Relaxed crystal structures

Cs2CuH3 (P63/mmc), relaxed in HSEsol:
{"group": "P6_3/mmc", "cell": {"a": 6.58, "c": 7.712}, "sites": [["Cs", "2a", 0, 0, 0], ["Cs", "2c", "1/3", "2/3", 0.25], ["Cu", "2d", "1/3", "2/3", 0.75], ["H", "6h", 0.8074, 0.6148, 0.25]]}

Ba2H3I (P-3m1), relaxed in HSEsol:
{"group": "P-3m1", "cell": {"a": 4.448, "c": 7.944}, "sites": [["Ba", "2d", "1/3", "2/3", 0.3148], ["I", "1a", 0, 0, 0], ["H", "1b", 0, 0, 0.5], ["H", "2d", "1/3", "2/3", 0.6444]]}

La2NH3 (P-3m1), relaxed in HSEsol:
{"group": "P-3m1", "cell": {"a": 3.819, "c": 6.086}, "sites": [["La", "2d", "1/3", "2/3", 0.2425], ["N", "1a", 0, 0, 0], ["H", "1b", 0, 0, 0.5], ["H", "2d", "1/3", "2/3", 0.6403]]}

La2NH3 (P42/mcm), relaxed in HSEsol:
{"group": "P4_2/mcm", "cell": {"a": 5.734, "c": 5.878}, "sites": [["La", "4i", 0.2229, 0.2229, 0], ["N", "2b", 0, 0, 0.25], ["H", "2d", 0.5, 0.5, 0.25], ["H", "4e", 0, 0.5, 0.25]]}

Cs2GaH3 (P-3m1), relaxed in HSEsol:
{"group": "P-3m1", "cell": {"a": 6.07, "c": 9.593}, "sites": [["Cs", "1a", 0, 0, 0], ["Cs", "1b", 0, 0, 0.5], ["Cs", "2d", "1/3", "2/3", 0.2234], ["Ga", "2d", "1/3", "2/3", 0.8196], ["H", "6i", 0.1953, 0.3906, 0.7286]]}

Rb2GaH3 (P-3m1), relaxed in HSEsol:
{"group": "P-3m1", "cell": {"a": 5.863, "c": 8.967}, "sites": [["Rb", "1a", 0, 0, 0], ["Rb", "1b", 0, 0, 0.5], ["Rb", "2d", "1/3", "2/3", 0.2346], ["Ga", "2d", "1/3", "2/3", 0.8261], ["H", "6i", 0.1908, 0.3816, 0.7268]]}

Cs2InH3 (P-3m1), relaxed in HSEsol:
{"group": "P-3m1", "cell": {"a": 6.351, "c": 9.434}, "sites": [["Cs", "1a", 0, 0, 0], ["Cs", "1b", 0, 0, 0.5], ["Cs", "2d", "1/3", "2/3", 0.2504], ["In", "2d", "1/3", "2/3", 0.8328], ["H", "6i", 0.1886, 0.3772, 0.7245]]}

Cs2GaH3 (P63mc), relaxed in HSEsol:
{"group": "P6_3mc", "cell": {"a": 6.077, "c": 9.364}, "sites": [["Cs", "2a", 0, 0, 0.52], ["Cs", "2b", "1/3", "2/3", 0.287], ["Ga", "2b", "1/3", "2/3", 0.8558], ["H", "6c", 0.1954, 0.3908, 0.7639]]}

Rb2InH3 (P-3m1), relaxed in HSEsol:
{"group": "P-3m1", "cell": {"a": 6.206, "c": 8.485}, "sites": [["Rb", "1a", 0, 0, 0], ["Rb", "1b", 0, 0, 0.5], ["Rb", "2d", "1/3", "2/3", 0.2833], ["In", "2d", "1/3", "2/3", 0.8448], ["H", "6i", 0.1868, 0.3736, 0.7189]]}

Cs2AlH3 (P63mc), relaxed in r2SCAN:
{"group": "P6_3mc", "cell": {"a": 6.231, "c": 9.739}, "sites": [["Cs", "2a", 0, 0, 0.52], ["Cs", "2b", "1/3", "2/3", 0.2775], ["Al", "2b", "1/3", "2/3", 0.8459], ["H", "6c", 0.1959, 0.3918, 0.7614]]}

Rb2AlH3 (P63mc), relaxed in r2SCAN:
{"group": "P6_3mc", "cell": {"a": 5.919, "c": 9.594}, "sites": [["Rb", "2a", 0, 0, 0.52], ["Rb", "2b", "1/3", "2/3", 0.2566], ["Al", "2b", "1/3", "2/3", 0.8459], ["H", "6c", 0.1895, 0.379, 0.7589]]}

Cs2AlH3 (P63mc), relaxed in HSEsol:
{"group": "P6_3mc", "cell": {"a": 6.107, "c": 9.645}, "sites": [["Cs", "2a", 0, 0, 0.52], ["Cs", "2b", "1/3", "2/3", 0.2764], ["Al", "2b", "1/3", "2/3", 0.847], ["H", "6c", 0.1932, 0.3864, 0.7608]]}

La2NH3 (R3m), relaxed in r2SCAN:
{"group": "R3m", "cell": {"a": 4.064, "c": 20.255}, "sites": [["La", "3a", 0, 0, 0], ["La", "3a", 0, 0, 0.486], ["N", "3a", 0, 0, 0.1105], ["H", "3a", 0, 0, 0.3576], ["H", "3a", 0, 0, 0.6223], ["H", "3a", 0, 0, 0.8743]]}

Cs2InH3 (P63mc), relaxed in r2SCAN:
{"group": "P6_3mc", "cell": {"a": 6.424, "c": 9.702}, "sites": [["Cs", "2a", 0, 0, 0.52], ["Cs", "2b", "1/3", "2/3", 0.2839], ["In", "2b", "1/3", "2/3", 0.8604], ["H", "6c", 0.1888, 0.3776, 0.7585]]}

Cs2AlH3 (Cmcm), relaxed in HSEsol:
{"group": "Cmcm", "cell": {"a": 6.115, "b": 21.89, "c": 4.697}, "sites": [["Cs", "4c", 0, 0.2023, 0.25], ["Cs", "4c", 0, 0.4068, 0.25], ["Al", "4c", 0, 0.0282, 0.25], ["H", "4c", 0, 0.7089, 0.25], ["H", "8g", 0.2076, 0.0779, 0.25]]}

Cs2AlH3 (P-3m1), relaxed in HSEsol:
{"group": "P-3m1", "cell": {"a": 6.154, "c": 9.484}, "sites": [["Cs", "1a", 0, 0, 0], ["Cs", "1b", 0, 0, 0.5], ["Cs", "2d", "1/3", "2/3", 0.2346], ["Al", "2d", "1/3", "2/3", 0.8164], ["H", "6i", 0.1949, 0.3898, 0.7258]]}

Cs2GaH3 (Cmcm), relaxed in HSEsol:
{"group": "Cmcm", "cell": {"a": 6.12, "b": 21.667, "c": 4.548}, "sites": [["Cs", "4c", 0, 0.2013, 0.25], ["Cs", "4c", 0, 0.4102, 0.25], ["Ga", "4c", 0, 0.0257, 0.25], ["H", "4c", 0, 0.7059, 0.25], ["H", "8g", 0.2026, 0.0756, 0.25]]}
